Relaxed structures: amorphous SiO2/HfO2 with an oxide layer of 75% Ra and 25% Ca

Each slab has the added oxide between SiO2 below and HfO2 above. Learned potentials melted, quenched and relaxed it. DFT then relaxed only its middle, for up to 12 steps.

A slab (Ca2Hf24O104Ra6Si24), relaxed in r2SCAN:
160
Lattice="10.5 0 0 0 10.5 0 0 0 30" pbc="T T F"
O 0.125 0.099 5.33
O 0.422 7.996 5.388
O 2.744 9.601 5.537
O 8.546 9.056 5.634
O 8.246 1.367 5.755
Si 1.164 9.407 5.796
O 7.656 3.997 5.939
O 8.871 6.288 5.897
Si 9.131 0.048 6.037
Si 9.46 7.758 6.118
O 4.395 0.877 6.487
O 6.388 6.367 6.474
O 4.925 8.612 6.552
Si 7.792 2.586 6.744
Si 7.702 5.45 6.673
Si 3.871 9.848 6.722
O 3.899 6.18 7.194
Si 5.206 7.167 7.235
O 3.931 3.467 7.298
O 6.352 2.299 7.398
O 1.158 9.436 7.407
Si 4.771 2.083 7.53
O 9.299 10.493 7.666
O 9.624 7.905 7.753
O 8.867 2.793 7.955
Si 3.706 4.853 8.13
Si 10.282 9.322 8.214
O 7.91 5.144 8.279
O 3.472 9.816 8.31
O 2.251 5.004 8.829
O 5.641 7.363 8.8
O 4.45 1.598 9.043
Si 8.786 3.986 9.066
O 4.787 4.98 9.332
O 10.26 4.496 9.404
Si 3.737 0.243 9.63
O 0.041 9.54 9.778
Si 1.166 4.955 9.982
O 2.249 0.591 10.216
Si 5.346 6.536 10.174
O 8.029 3.626 10.451
O 1.083 6.41 10.674
Si 1.234 9.956 10.787
O 4.706 10.149 10.811
O 3.762 6.554 10.872
O 6.324 5.521 11.026
O 2.206 8.701 11.031
O 5.96 7.844 11.06
O 1.682 3.938 11.161
Si 2.34 7.147 11.381
Si 7.443 4.583 11.684
Ca 4.369 4.285 11.834
Si 5.313 9.013 11.878
Ca 6.382 1.55 12.049
O 10.227 2.336 12.06
O 0.555 10.364 12.187
O 4.289 2.113 12.403
O 8.617 5.406 12.409
Si 0.903 3.365 12.483
O 8.525 0.396 12.667
O 6.6 3.642 12.655
O 6.38 9.809 12.784
Si 10.034 0.942 12.9
O 2.265 6.935 12.998
O 4.309 8.394 12.966
O 1.999 2.684 13.405
O 0.338 4.539 13.418
Si 3.377 1.809 13.704
O 4.457 5.679 13.687
Si 9.496 5.427 13.805
Si 3.748 7.097 13.759
Si 7.524 10.299 13.904
O 3.076 0.297 14.095
O 9.992 6.863 14.267
O 10.338 1.02 14.447
O 6.841 1.134 14.505
Ra 1.094 9.088 14.734
O 3.93 2.577 15.041
O 8.719 4.688 15.038
O 8.106 9.28 14.965
O 3.486 7.676 15.253
Ra 5.912 4.174 15.398
Ra 1.918 4.239 15.905
Ra 4.689 0.271 16.226
Ra 8.848 2.092 16.317
Ra 8.675 7.083 16.469
O 4.068 5.577 17.041
Hf 3.805 7.43 17.235
O 6.113 2.193 17.344
O 2.261 8.99 17.39
O 0.881 6.165 17.492
O 0.68 2.408 17.559
O 5.548 8.36 17.751
O 7.858 3.607 19.003
O 8.133 7.7 19.033
O 7.937 0.44 19.064
O 2.747 0.652 19.122
Hf 6.548 2.063 19.176
O 2.981 7.345 19.194
Hf 1.26 2.104 19.321
O 2.237 4.014 19.311
Hf 1.32 5.939 19.31
Hf 6.681 9.109 19.28
Hf 1.748 9.253 19.273
O 5.426 0.245 19.473
O 0.27 0.114 19.678
O 0.448 7.817 19.986
O 10.072 5.42 20.127
O 4.954 2.54 20.371
O 10.177 2.465 20.53
O 4.969 5.51 20.477
Hf 9.103 0.601 20.714
Hf 3.935 0.661 20.732
Hf 8.76 3.983 20.68
Hf 9.081 7.287 20.69
O 5.621 8.443 20.738
Hf 3.683 4.051 20.768
Hf 4.126 7.218 20.866
O 2.861 9.298 21.075
O 7.732 2.127 21.24
O 8.218 9.237 21.167
O 2.574 2.183 21.259
O 7.861 5.744 21.303
O 2.497 5.77 21.29
O 3.794 0.461 22.884
O 9.046 0.463 22.895
O 3.794 3.968 22.889
O 9.045 3.965 22.896
O 3.793 7.461 22.886
O 9.046 7.46 22.895
O 1.267 0.461 23.081
O 6.519 0.463 23.085
O 1.264 3.965 23.076
O 6.519 3.963 23.086
O 1.264 7.459 23.082
O 6.518 7.463 23.088
Hf 2.383 2.214 23.363
Hf 7.636 2.212 23.376
Hf 2.384 5.713 23.368
Hf 7.636 5.714 23.379
Hf 2.382 9.21 23.365
Hf 7.634 9.213 23.378
Hf 5.044 0.461 24.47
Hf 10.301 0.461 24.476
Hf 5.048 3.963 24.473
Hf 10.302 3.962 24.477
Hf 5.043 7.462 24.474
Hf 10.299 7.46 24.48
O 3.751 2.213 24.837
O 3.75 5.721 24.847
O 3.751 9.214 24.838
O 9.007 9.214 24.849
O 0.949 2.215 24.893
O 6.192 2.212 24.897
O 9.006 2.212 24.85
O 0.948 5.708 24.9
O 6.192 5.711 24.901
O 9.003 5.718 24.856
O 0.949 9.209 24.898
O 6.193 9.213 24.901

A slab (Ca2Hf24O104Ra6Si24), relaxed in r2SCAN:
160
Lattice="10.5 0 0 0 10.5 0 0 0 30" pbc="T T F"
O 7.008 1.477 5.448
O 7.602 4.289 5.481
O 7.91 9.407 5.534
O 3.692 1.853 5.649
O 3.615 4.779 5.749
O 8.846 6.849 5.707
O 2.352 7.379 5.824
O 5.194 10.15 5.852
O 0.074 8.82 6.057
Si 6.789 10.482 6.093
Si 7.038 2.917 6.218
O 2.514 9.981 6.15
Si 9.007 8.393 6.26
Si 3.836 0.393 6.402
Si 3.943 3.288 6.403
Si 7.943 5.652 6.354
Si 1.629 8.667 6.545
Si 2.973 6.073 6.571
O 6.534 6.389 6.666
O 5.534 3.272 6.759
O 1.665 5.462 7.323
O 8.116 2.613 7.384
O 2.869 3.189 7.633
O 4.109 6.675 7.577
O 8.678 5.124 7.718
O 6.96 10.434 7.714
O 0.127 3.354 7.936
O 8.649 8.45 7.858
O 3.984 0.674 8.008
Si 5.672 6.67 7.997
Si 1.584 4.051 8.101
Si 9.042 3.619 8.232
O 1.655 8.47 8.171
Si 7.398 9.168 8.634
O 6.181 8.06 8.693
O 5.913 5.393 8.965
Si 3.742 0.732 9.551
O 1.715 4.313 9.706
Si 1.614 8.986 9.71
O 8.77 3.303 9.778
O 2.459 10.341 9.904
O 3.365 2.185 10.09
O 7.923 9.535 10.102
O 0.093 9.294 10.17
O 5.164 0.353 10.252
Si 5.609 5.358 10.586
O 2.392 7.941 10.686
O 5.005 3.927 11.027
O 4.65 6.615 11.015
Si 9.268 9.826 10.987
Si 9.237 2.593 11.15
O 9.315 0.967 11.17
Si 1.354 4.24 11.302
O 7.002 5.471 11.386
Si 3.886 2.849 11.452
O 0.22 3.06 11.557
Si 3.685 7.765 11.65
Si 5.203 0.145 11.868
O 0.973 5.623 11.898
O 4.501 9.16 11.941
O 2.647 3.595 12.148
O 8.121 3.089 12.233
O 4.459 1.605 12.406
O 9.248 9.099 12.41
Si 7.55 4.624 12.695
O 6.499 0.113 12.764
Ca 10.266 7.022 12.93
O 3.279 7.376 13.164
O 8.686 5.524 13.321
O 6.415 4.25 13.762
Ra 6.935 8.143 13.909
O 2.253 9.884 13.879
Ca 6.666 2.064 13.975
Ra 10.411 0.565 14.193
Si 2.734 8.437 14.345
O 1.396 7.497 14.739
O 9.32 7.423 15.093
O 8.55 2.102 15.266
O 3.829 8.47 15.517
O 7.303 9.906 15.788
Ra 3.38 0.908 15.926
Si 0.182 7.572 15.898
Ra 8.241 4.856 16.035
Ra 3.17 5.543 15.997
O 1.113 1.932 16.633
O 6.033 2.055 16.555
O 0.359 9.047 16.556
Hf 7.78 0.991 16.703
O 5.862 6.001 16.68
O 0.548 6.267 16.819
Ra 5.575 8.836 17.798
O 9.387 0.611 18.219
O 3.821 6.789 18.305
O 4.191 0.758 18.384
Hf 0.538 2.282 18.439
O 4.25 3.807 18.369
O 9.62 3.906 18.426
O 1.603 4.192 18.363
O 6.857 0.615 18.491
Hf 5.48 5.496 18.511
O 9.351 7.503 18.462
Hf 0.1 9.262 18.55
O 6.897 3.985 18.653
Hf 5.641 2.234 18.774
O 1.496 0.127 18.876
Hf 0.35 5.796 18.857
O 1.334 7.764 19.12
O 6.715 6.668 19.459
Hf 3.09 0.56 20.012
O 1.858 2.274 20.035
Hf 8.383 3.753 20.049
Hf 2.936 3.981 19.982
Hf 8.174 0.463 20.056
Hf 3.032 7.269 20.063
Hf 8.243 7.617 20.124
O 7.138 9.248 20.162
O 7.061 2.182 20.365
O 9.622 2.165 20.449
O 1.734 5.642 20.376
O 9.404 5.656 20.448
O 3.868 9.149 20.372
O 4.367 2.228 20.507
O 4.349 5.593 20.516
O 9.691 9.33 20.458
O 3.171 0.446 22.175
O 8.421 0.429 22.175
O 3.171 3.94 22.168
O 8.421 3.929 22.169
O 3.171 7.448 22.172
O 8.421 7.432 22.173
O 0.45 0.439 22.371
O 5.7 0.437 22.368
O 0.45 3.937 22.37
O 5.7 3.937 22.364
O 0.448 7.441 22.372
O 5.7 7.44 22.366
Hf 4.585 2.187 22.654
Hf 9.836 2.186 22.656
Hf 4.588 5.689 22.65
Hf 9.838 5.686 22.655
Hf 4.583 9.189 22.657
Hf 9.834 9.189 22.659
Hf 1.921 0.442 23.762
Hf 7.169 0.432 23.759
Hf 1.925 3.939 23.757
Hf 7.173 3.932 23.754
Hf 1.923 7.442 23.759
Hf 7.171 7.432 23.757
O 3.218 2.195 24.13
O 8.465 2.18 24.127
O 3.221 5.692 24.123
O 8.47 5.676 24.128
O 3.216 9.193 24.132
O 8.465 9.177 24.133
O 0.775 2.191 24.187
O 6.024 2.185 24.181
O 0.78 5.691 24.181
O 6.027 5.685 24.178
O 0.773 9.194 24.188
O 6.023 9.185 24.185

A slab (Ca2Hf24O104Ra6Si24), relaxed in r2SCAN:
160
Lattice="10.5 0 0 0 10.5 0 0 0 30" pbc="T T F"
O 0.666 5.363 5.326
O 9.705 2.914 5.408
O 2.442 7.147 5.696
O 10.183 0.298 5.835
O 4.953 0.424 5.767
O 7.594 1.298 5.846
O 0.193 8.203 5.932
O 2.316 9.972 5.933
Si 10.303 4.247 6.142
Si 0.956 6.766 6.149
Si 9.18 1.547 6.185
O 4.221 5.457 6.174
O 5.508 2.968 6.302
Si 6.073 1.426 6.449
O 6.653 5.391 6.439
O 4.506 8.368 6.394
Si 0.749 9.684 6.398
Si 3.874 9.891 6.469
O 9.153 5.271 6.6
Si 3.725 6.947 6.632
Si 5.353 4.503 6.819
Si 7.882 5.614 7.445
O 0.578 3.699 7.463
O 0.909 6.389 7.749
O 9.308 1.839 7.783
O 6.154 0.969 8.014
O 0.769 9.697 8.031
O 3.804 10.355 8.034
O 7.91 7.113 8.095
O 3.369 6.848 8.228
O 5.13 4.514 8.44
Si 10.492 2.656 8.558
O 7.689 4.542 8.666
O 1.204 1.643 8.936
Si 2.011 6.292 8.934
Si 4.909 0.551 8.983
Si 0.861 0.114 9.367
O 4.31 2.058 9.363
O 2.096 4.825 9.62
Si 8.148 7.737 9.563
Si 5.099 3.431 9.693
O 9.597 3.192 9.808
O 7.619 9.274 9.809
Si 8.047 3.718 9.998
O 9.906 0.288 10.098
O 1.618 7.314 10.091
O 9.673 8.171 10.054
O 6.607 2.963 10.167
O 5.196 10.31 10.354
O 1.86 10.017 10.483
Si 9.014 9.581 10.649
O 7.689 6.738 10.743
O 4.285 4.182 10.921
Si 2.657 4.399 11.106
O 8.238 4.424 11.438
Si 1.119 6.848 11.533
O 10.218 6.094 11.699
O 1.979 3.229 11.888
Si 8.563 5.965 11.884
O 2.311 5.789 12.043
Si 2.217 9.453 11.958
Si 5.163 9.912 11.959
O 3.745 9.028 12.053
O 9.006 9.566 12.254
O 1.313 8.157 12.477
O 6.327 9.01 12.485
O 4.961 0.749 12.898
O 1.914 0.122 13.028
O 7.647 1.271 13.095
Ca 3.354 2.213 13.305
O 8.249 6.087 13.409
Si 8.552 0.017 13.506
Ra 9.449 3.405 13.747
O 9.995 0.656 14.017
Si 1.069 0.544 14.362
Ca 2.276 6.24 14.378
Ra 6.421 7.546 14.562
Hf 6.166 1.042 14.669
O 1.592 2.005 14.694
O 7.873 9.965 14.868
O 4.751 2.439 15.185
O 7.415 2.728 15.349
O 5.222 9.892 15.483
O 1.276 10.042 15.615
O 0.471 6.896 15.828
O 3.212 7.62 15.788
O 2.55 4.888 16.207
O 5.436 5.259 16.2
O 10.3 3.738 16.269
Hf 6.03 3.38 16.666
Hf 1.538 8.315 16.688
O 6.297 1.188 17.016
Ra 9.051 1.343 17.019
Hf 0.775 5.19 16.987
Ra 2.697 1.855 17.083
Hf 4.037 6.242 17.252
Hf 5.638 9.794 17.393
O 5.366 7.734 17.607
O 2.073 6.88 17.977
O 4.519 3.393 18.118
O 7.335 3.699 18.326
O 0.737 9.311 18.4
O 4.076 10.273 18.517
O 7.355 9.549 18.571
O 0.652 4.662 18.91
O 0.67 1.621 19.321
O 4.177 5.761 19.279
O 8.617 1.48 19.76
Ra 6.581 6.908 19.911
O 3.201 2.014 20.009
Hf 4.162 3.821 19.988
Hf 0.572 10.297 20.032
Hf 7.501 3.078 20.158
O 6.034 1.497 20.321
Hf 0.593 3.339 20.314
Hf 7.502 10.431 20.287
Hf 4.193 0.398 20.381
Ra 2.043 6.918 20.459
O 9.341 9.606 20.849
O 2.359 9.818 20.847
O 9.26 4.021 20.852
O 2.309 4.279 20.922
O 5.926 4.275 20.869
O 5.751 9.483 20.907
O 0.57 2.854 22.534
O 4.073 2.852 22.529
O 7.572 2.856 22.529
O 0.579 8.105 22.516
O 4.073 8.103 22.527
O 7.572 8.105 22.52
O 0.576 0.134 22.713
O 4.077 0.131 22.725
O 7.574 0.133 22.72
O 0.578 5.38 22.718
O 4.076 5.379 22.719
O 7.576 5.383 22.717
Hf 2.326 4.264 23.012
Hf 5.826 4.266 23.008
Hf 9.325 4.268 23.013
Hf 2.325 9.517 23.005
Hf 5.826 9.517 23.01
Hf 9.325 9.52 22.998
Hf 0.575 1.599 24.114
Hf 4.076 1.603 24.114
Hf 7.576 1.604 24.112
Hf 0.578 6.856 24.102
Hf 4.077 6.85 24.109
Hf 7.577 6.855 24.105
O 2.322 0.454 24.533
O 5.828 0.454 24.541
O 9.328 0.456 24.53
O 2.325 2.896 24.488
O 5.823 2.897 24.483
O 9.319 2.9 24.49
O 2.328 5.706 24.534
O 5.827 5.704 24.533
O 9.327 5.711 24.532
O 2.32 8.148 24.479
O 5.829 8.146 24.482
O 9.327 8.151 24.469

A slab (Ca2Hf24O104Ra6Si24), relaxed in r2SCAN:
160
Lattice="10.5 0 0 0 10.5 0 0 0 30" pbc="T T F"
O 9.567 7.525 5.308
O 6.724 8.22 5.286
O 1.742 6.793 5.763
O 4.538 7.1 5.807
Si 8.147 7.855 6.075
Si 5.357 8.448 6.224
Si 0.199 6.823 6.286
O 7.968 3.675 6.456
O 10.166 5.298 6.535
Si 3.17 6.574 6.535
O 4.016 9.436 6.566
O 6.979 1.038 6.748
O 5.403 3.307 6.736
O 3.407 5.007 6.787
O 7.877 6.436 6.92
O 8.493 9.266 6.857
Si 6.842 2.643 7.084
Si 8.683 5.002 7.141
O 6.141 8.973 7.581
Si 7.304 10.127 7.569
Si 4.506 4.257 7.703
O 0.11 7.643 7.688
O 3.148 7.397 7.94
Si 3.329 9.028 8.015
O 1.824 9.548 8.264
O 5.345 5.358 8.616
O 6.963 2.756 8.694
O 3.683 3.305 8.714
O 8.854 4.557 8.715
Si 0.592 8.653 8.851
O 7.638 0.006 9.096
O 9.391 1.949 9.341
O 4.172 9.455 9.331
O 10.077 9.801 9.335
Si 8.355 3.215 9.472
Si 9.055 0.408 9.794
Si 3.251 3.767 10.216
O 2.162 4.945 10.211
Si 5.287 5.691 10.203
O 4.284 6.948 10.303
O 0.824 7.947 10.286
O 8.638 7.69 10.603
Si 4.561 8.491 10.636
O 4.639 4.362 10.883
O 6.646 6.124 10.913
O 6.142 8.733 10.908
O 7.981 3.428 11.001
O 2.828 2.534 11.143
O 10.442 5.773 11.232
Si 10.081 7.348 11.282
O 8.957 0.25 11.389
Si 7.238 7.589 11.438
Si 1.45 5.37 11.633
Ra 5.578 1.523 11.76
O 3.705 8.701 12.03
O 0.315 1.925 12.15
O 2.224 6.595 12.376
Si 1.833 2.46 12.547
Ca 1.244 9.496 12.546
O 1.501 4.109 12.598
O 2.554 0.782 12.714
Si 9.555 1.05 12.71
Si 8.002 3.493 12.664
O 10.238 7.973 12.71
O 7.358 7.607 13.001
O 8.241 1.915 13.081
O 6.518 3.819 13.11
O 9.198 4.369 13.241
Si 3.33 7.485 13.18
O 10.102 0.102 13.849
O 4.456 6.629 13.835
Ca 6.513 5.85 14.031
O 4.748 1.139 14.138
Si 3.174 1.131 14.207
O 2.357 2.565 14.183
O 2.462 8.361 14.296
Hf 9.52 4.398 15.242
Ra 9.049 8.362 15.26
O 2.549 0.214 15.387
O 8.256 5.809 15.538
O 8.541 2.893 15.755
Si 2.491 9.116 15.84
Ra 2.901 5.476 16.235
Ra 6.118 1.453 16.384
Ra 0.156 1.296 16.494
O 1.036 8.92 16.517
O 0.485 4.146 16.647
O 3.806 8.712 16.634
O 7.693 9.866 16.845
O 4.196 3.434 17.063
Ra 7.531 4.492 17.881
O 5.573 0.02 18.589
O 9.796 0.073 18.571
O 5.361 5.54 18.613
O 2.344 7.624 18.562
O 5.96 8.037 18.566
O 9.304 8.117 18.551
O 2.381 10.267 18.625
O 9.662 5.6 18.654
Hf 7.575 9.302 18.715
O 2.383 4.844 18.759
Hf 4.106 8.925 18.762
Hf 0.424 4.11 18.888
Hf 0.684 8.911 18.852
O 9.241 2.847 19.02
Hf 4.307 3.871 18.985
O 6.09 2.749 19.125
O 1.028 2.248 19.646
Hf 9.599 1.248 20.109
Hf 5.679 1.176 20.198
O 3.87 2.277 20.204
Hf 2.397 6.379 20.215
Hf 5.903 6.643 20.228
O 7.668 0.309 20.345
Hf 2.392 0.938 20.263
Hf 9.24 6.713 20.254
O 0.627 7.63 20.412
O 4.088 7.648 20.361
O 7.594 7.912 20.442
O 7.59 5.339 20.624
O 0.652 5.039 20.705
O 0.636 10.329 20.704
O 4.122 10.26 20.679
O 4.093 5.114 20.755
O 2.363 1.05 22.346
O 5.874 1.051 22.343
O 9.368 1.056 22.343
O 2.371 6.299 22.338
O 5.866 6.301 22.34
O 9.367 6.304 22.337
O 2.369 3.77 22.534
O 5.867 3.772 22.53
O 9.367 3.777 22.538
O 2.366 9.022 22.535
O 5.867 9.024 22.539
O 9.366 9.027 22.534
Hf 0.619 4.888 22.821
Hf 4.118 4.888 22.821
Hf 7.616 4.89 22.82
Hf 0.616 10.142 22.827
Hf 4.117 10.136 22.826
Hf 7.617 10.142 22.828
Hf 2.367 2.303 23.928
Hf 5.868 2.304 23.925
Hf 9.367 2.304 23.929
Hf 2.366 7.55 23.924
Hf 5.866 7.551 23.927
Hf 9.366 7.554 23.922
O 0.614 1.008 24.304
O 4.119 1.007 24.295
O 7.621 1.009 24.303
O 7.615 3.452 24.349
O 0.619 6.258 24.292
O 4.117 6.255 24.296
O 7.616 6.258 24.295
O 4.118 3.449 24.351
O 0.618 3.451 24.352
O 0.615 8.699 24.351
O 4.114 8.698 24.354
O 7.617 8.7 24.352

A slab (Ca2Hf24O104Ra6Si24), relaxed in r2SCAN:
160
Lattice="10.5 0 0 0 10.5 0 0 0 30" pbc="T T F"
O 8.241 4.316 5.349
O 5.349 4.508 5.481
O 0.232 5.026 5.468
O 10.277 2.437 5.87
O 2.716 5.594 5.882
O 0.695 7.567 5.939
Si 9.689 3.949 6.054
O 0.072 10.287 6.117
Si 6.854 4.629 6.163
O 8.18 1.117 6.311
Si 1.188 6.043 6.286
O 2.595 9.152 6.297
Si 3.985 4.705 6.407
O 5.634 1.477 6.53
O 3.477 3.138 6.646
Si 0.996 9.025 6.605
Si 9.772 1.103 6.669
O 6.851 6.189 6.673
O 5.046 8.304 7.11
Si 7.044 1.832 7.225
Si 4.295 1.884 7.343
O 6.988 3.467 7.315
Si 3.743 9.258 7.447
Si 5.669 6.847 7.613
O 3.729 0.395 7.66
O 9.613 4.097 7.682
O 4.532 5.652 7.657
O 0.929 5.877 7.897
O 0.747 9.041 8.216
O 9.845 1.242 8.32
O 7.288 1.22 8.722
O 4.702 2.615 8.727
Si 10.188 5.199 8.72
O 3.22 8.6 8.84
O 8.946 6.193 9.004
O 6.398 7.083 9.038
Si 8.691 1.452 9.477
Si 1.661 8.522 9.494
Si 7.851 7.098 9.77
O 0.397 4.507 9.946
O 8.621 8.533 9.931
Si 4.748 1.975 10.281
Ca 1.125 2.565 10.26
O 8.849 2.869 10.263
O 5.384 0.449 10.431
O 1.661 7.136 10.36
O 0.722 9.445 10.507
O 9.068 0.431 10.625
Si 9.602 9.431 10.846
O 3.235 1.909 10.864
O 7.451 6.561 11.224
O 5.692 2.896 11.299
O 9.951 6.575 11.775
Si 1.053 6.747 11.839
Si 8.935 3.185 11.885
Si 5.247 10.103 11.852
O 3.7 9.82 12.136
O 0.011 3.12 12.301
O 6.291 9.001 12.284
Si 8.499 6.186 12.391
O 9.534 9.209 12.45
O 7.937 2.077 12.533
O 8.374 4.563 12.459
O 1.643 5.371 12.468
O 1.103 0.293 12.745
Si 6.338 2.336 12.699
O 5.509 0.909 12.944
Hf 2.871 1.021 12.876
O 1.335 7.999 12.863
Si 1.144 3.997 13.214
O 2.349 2.973 13.268
Si 0.455 9.374 13.261
O 8.134 6.865 13.776
O 6.064 2.903 14.172
Hf 6.5 8.077 14.165
O 5.232 6.75 14.393
O 0.425 4.357 14.603
O 3.357 0.768 14.756
O 0.4 9.456 14.831
O 5.391 9.569 15.155
Hf 5.279 1.212 15.263
Ra 2.992 8.047 15.299
Ra 6.41 4.993 16.04
O 7.187 8.018 16.129
Si 0.322 4.849 16.196
O 4.609 2.635 16.435
O 9.29 5.249 16.514
O 1.488 6.02 16.493
Ra 1.179 1.056 16.627
Ra 9.799 8.086 16.758
O 6.378 0.697 16.923
Hf 6.043 9.193 17.21
O 0.898 3.705 17.268
O 1.893 9.185 17.438
O 4.47 8.194 17.781
O 4.435 5.503 17.992
Hf 2.469 5.066 18.142
Hf 4.707 2.128 18.35
O 9.565 0.021 18.368
O 4.365 0.206 18.548
O 3.069 3.165 18.571
O 6.433 3.048 18.986
Ra 9.261 3.774 19.04
O 6.824 8.215 19.007
O 9.908 7.108 19.126
Hf 2.832 9.346 19.114
O 2.619 6.921 19.234
Hf 4.88 6.955 19.438
O 1.721 0.67 19.459
O 1.295 4.85 19.799
O 6.741 5.761 19.953
Hf 10.426 10.475 20.065
Ra 6.802 0.211 20.214
Hf 8.242 7.192 20.251
Hf 0.916 6.798 20.442
O 1.222 8.806 20.391
Ca 2.041 2.727 20.474
O 4.321 8.593 20.583
O 4.602 2.288 20.692
Hf 5.845 4.001 20.654
O 9.67 1.737 20.788
O 4.372 5.297 20.797
O 9.458 5.639 20.937
O 9.039 8.975 20.859
O 2.718 0.159 22.449
O 2.72 3.665 22.45
O 2.719 7.16 22.45
O 7.968 7.163 22.45
O 7.968 0.161 22.451
O 7.969 3.659 22.451
O 5.248 0.161 22.647
O 10.495 0.159 22.647
O -0.001 3.66 22.646
O 5.248 3.66 22.648
O 5.247 7.162 22.645
O 10.497 7.156 22.647
Hf 4.136 1.91 22.931
Hf 9.384 1.91 22.933
Hf 4.134 5.411 22.933
Hf 9.384 5.408 22.933
Hf 4.134 8.911 22.932
Hf 9.383 8.907 22.932
Hf 1.47 0.158 24.034
Hf 6.722 0.16 24.038
Hf 1.472 3.659 24.036
Hf 6.721 3.66 24.037
Hf 1.471 7.157 24.036
Hf 6.72 7.16 24.035
O 2.768 1.911 24.402
O 8.018 1.913 24.408
O 2.768 5.413 24.409
O 8.015 5.411 24.405
O 2.768 8.91 24.407
O 8.019 8.91 24.409
O 0.327 1.91 24.459
O 5.576 1.91 24.462
O 0.325 5.408 24.463
O 5.574 5.412 24.46
O 0.327 8.908 24.457
O 5.577 8.913 24.459

A slab (Ca2Hf24O104Ra6Si24), relaxed in r2SCAN:
160
Lattice="10.5 0 0 0 10.5 0 0 0 30" pbc="T T F"
O 6.974 1.133 5.336
O 4.211 0.313 5.516
O 9.504 0.503 5.526
O 8.792 3.213 5.526
O 1.548 0.157 5.56
Si 8.408 1.641 5.924
O 10.424 8.464 6.053
Si 5.689 0.572 6.186
Si 2.854 0.858 6.232
O 9.564 5.928 6.174
Si 0.152 10.073 6.219
O 3.076 2.492 6.307
Si 8.686 4.574 6.471
O 7.142 5.053 6.452
O 6.045 9.573 6.681
Si 9.586 7.378 6.951
O 8.088 7.968 7.05
O 4.683 4.481 7.069
O 5.433 1.809 7.223
Si 4.251 2.934 7.369
Si 5.97 5.375 7.516
O 8.391 1.663 7.559
O 5.741 6.997 7.595
Si 6.633 8.383 7.593
O 2.651 0.529 7.842
O 0.504 2.255 7.897
O 0.215 10.229 7.855
O 9.149 4.119 7.965
Si 9.465 2.589 8.361
Si 1.196 0.878 8.476
O 10.138 7.206 8.484
O 3.826 2.789 8.908
O 6.43 4.784 8.952
O 6.766 9.087 9.036
O 1.873 5.161 9.066
Si 0.952 6.534 9.43
O 4.154 9.688 9.531
O 2.136 7.661 9.737
Si 2.913 4.061 9.812
O 9.439 2.212 9.961
O 1.143 0.771 10.064
Si 5.808 4.553 10.403
O 4.216 4.898 10.353
Si 3.29 8.634 10.436
Si 5.796 9.29 10.382
O 6.269 3.025 10.707
Ca 3.384 1.135 10.779
O 0.16 6.076 10.772
O 5.715 0.445 10.88
Si 10.221 1.119 10.909
O 2.264 3.176 10.941
O 9.391 10.205 10.898
O 4.759 8.023 11.006
O 6.444 5.563 11.479
O 7.087 8.906 11.458
Si 6.167 1.765 11.704
O 2.593 9.396 11.689
Si 8.575 9.207 11.888
O 9.537 7.935 12.193
Si 10.065 6.381 12.253
O 0.228 1.403 12.379
O 7.531 1.558 12.558
O 8.794 5.383 12.625
O 4.893 2.157 12.661
Si 7.182 5.371 12.903
Ca 0.964 9.852 13.169
O 0.656 6.254 13.401
O 8.695 9.897 13.415
Ra 3.662 7.019 13.461
O 6.554 4.036 13.591
Ra 1.269 3.534 13.658
O 3.848 4.357 13.706
Si 7.509 0.487 13.793
O 6.791 6.656 13.824
O 6.071 10.251 13.759
Si 5.047 3.34 13.871
O 1.489 8.808 15.002
O 7.675 0.976 15.315
O 5.152 2.527 15.262
O 4.135 8.813 15.44
Si 6.646 6.689 15.483
O 1.318 1.906 15.725
Ra 9.733 7.655 15.663
Hf 5.725 9.791 15.65
O 5.138 6.261 15.807
O 6.96 8.265 15.866
O 7.837 5.827 16.097
Hf 6.622 2.447 16.73
Hf 2.492 8.872 16.738
O 8.393 3.292 16.753
O 2.831 4.186 16.905
O 5.743 0.501 17.209
Ra 9.716 0.937 17.191
Hf 2.538 2.14 17.223
O 2.884 0.156 17.306
O 6.021 4.255 17.395
Hf 4.279 5.33 17.424
O 0.744 8.644 17.705
O 3.453 7.262 17.895
Hf 7.942 4.894 18.064
O 8.233 6.843 18.546
O 7.292 1.86 18.633
O 1.1 2.011 18.575
O 4.208 2.289 18.729
Ra 0.634 6.368 19.213
Hf 5.679 0.455 19.257
O 9.552 4.007 19.31
O 4.39 5.314 19.433
O 7.249 9.737 19.526
O 4.37 9.445 19.555
O 7.036 4.508 19.795
Hf 4.207 7.45 19.921
O 2.108 4.344 20.139
Hf 7.757 7.94 20.197
Hf 0.662 3 20.272
Hf 3.893 3.432 20.333
Ra 1.552 9.903 20.282
Hf 7.768 2.835 20.353
O 9.538 1.827 20.836
O 5.905 1.903 20.809
O 6.012 7.181 20.782
O 2.509 7.326 20.789
O 2.455 1.938 20.879
O 9.506 7.41 20.875
O 0.723 3.219 22.48
O 4.216 3.219 22.477
O 7.727 3.217 22.479
O 0.722 8.467 22.473
O 4.219 8.467 22.471
O 7.727 8.467 22.473
O 0.72 0.691 22.674
O 4.218 0.69 22.671
O 7.723 0.689 22.669
O 0.719 5.938 22.672
O 4.222 5.939 22.672
O 7.72 5.937 22.668
Hf 2.469 1.806 22.963
Hf 5.97 1.804 22.956
Hf 9.472 1.808 22.961
Hf 2.469 7.053 22.954
Hf 5.971 7.054 22.956
Hf 9.47 7.055 22.954
Hf 0.719 4.468 24.065
Hf 4.219 4.467 24.063
Hf 7.72 4.47 24.062
Hf 0.72 9.715 24.06
Hf 4.219 9.715 24.058
Hf 7.722 9.718 24.058
O 2.472 3.171 24.439
O 5.967 3.172 24.427
O 9.475 3.173 24.438
O 2.473 8.418 24.428
O 5.971 8.422 24.427
O 9.473 8.421 24.43
O 2.469 0.361 24.489
O 5.971 0.363 24.481
O 9.47 0.365 24.488
O 2.469 5.615 24.486
O 5.972 5.615 24.489
O 9.466 5.616 24.486
